Relaxed surfaces of CaSnTi2O6 (Pmn21)

Miller indices refer to the conventional cell with roughly a = 7.7 Å, b = 5.5 Å, c = 5.5 Å. A slab's termination, or an adsorbate's site, needn't be the most stable one. Unless it was free, the lattice is the bulk crystal's, which may come from another functional.

A (111) slab (6 Ca, 36 O, 6 Sn and 12 Ti atoms), relaxed in r2SCAN with the first 22 atoms held:
60
Lattice="7.9031 0 0 -3.9247 8.6154 0 0 0 25.2971" pbc="T T F"
O 3.246 5.774 10.764
O -0.842 5.641 11.021
Ca 4.965 1.247 11.189
Sn 0.748 1.179 11.322
O 1.071 7.382 11.558
O -0.701 2.975 11.751
O 2.783 3.338 11.949
Ti 2.871 7.275 11.926
Ti -1.066 7.353 11.982
O -2.893 7.536 12.163
O 3.205 0.567 12.507
O 6.867 0.505 12.627
Ca 0.764 4.764 12.721
Sn 4.564 4.643 12.956
O 4.996 2.383 13.424
O 2.783 6.219 13.436
O 1.032 1.801 13.65
O -0.701 6.591 13.618
Ti 2.859 2.054 13.694
Ti 6.796 2.145 13.725
O -0.732 3.961 14.276
O 3.082 3.829 14.533
O 2.281 1.254 7.055
O 3.667 8.134 7.518
Sn 5.095 3.579 7.731
Ca 1.402 3.157 7.769
O 3.369 4.568 8.327
Ti 6.779 0.606 8.548
Ti 3.064 0.728 8.503
O -1.468 5.068 8.546
O 4.92 0.722 8.561
O -0.538 2.409 8.798
Ca 4.527 6.633 9.005
Sn 0.245 6.374 9.213
O 2.721 2.183 9.48
O -1.377 7.881 9.614
O 1.056 4.267 9.882
O 5.081 3.361 10.046
Ti -1.04 3.844 10.146
Ti 2.879 4.02 10.196
O 3.21 8.446 10.155
Ca -3.219 8.125 14.469
Sn 0.983 7.602 14.799
O 2.997 1.04 15.246
O 4.945 5.854 15.181
O 6.91 1.317 15.395
O 1.067 5.346 15.479
Ti -1.185 5.512 15.504
Ti 3.053 5.358 15.752
O 2.752 7.27 16.246
O -0.616 7.148 16.34
Sn 0.647 3.424 16.36
Ti 2.785 0.274 16.896
O -1.225 4.337 16.876
O 0.981 0.128 17.05
Ti 7.09 0.352 16.988
O 3.296 4.504 17.205
Ca 4.922 2.982 17.782
O 3.581 1.236 18.051
O 6.419 1.343 18.202
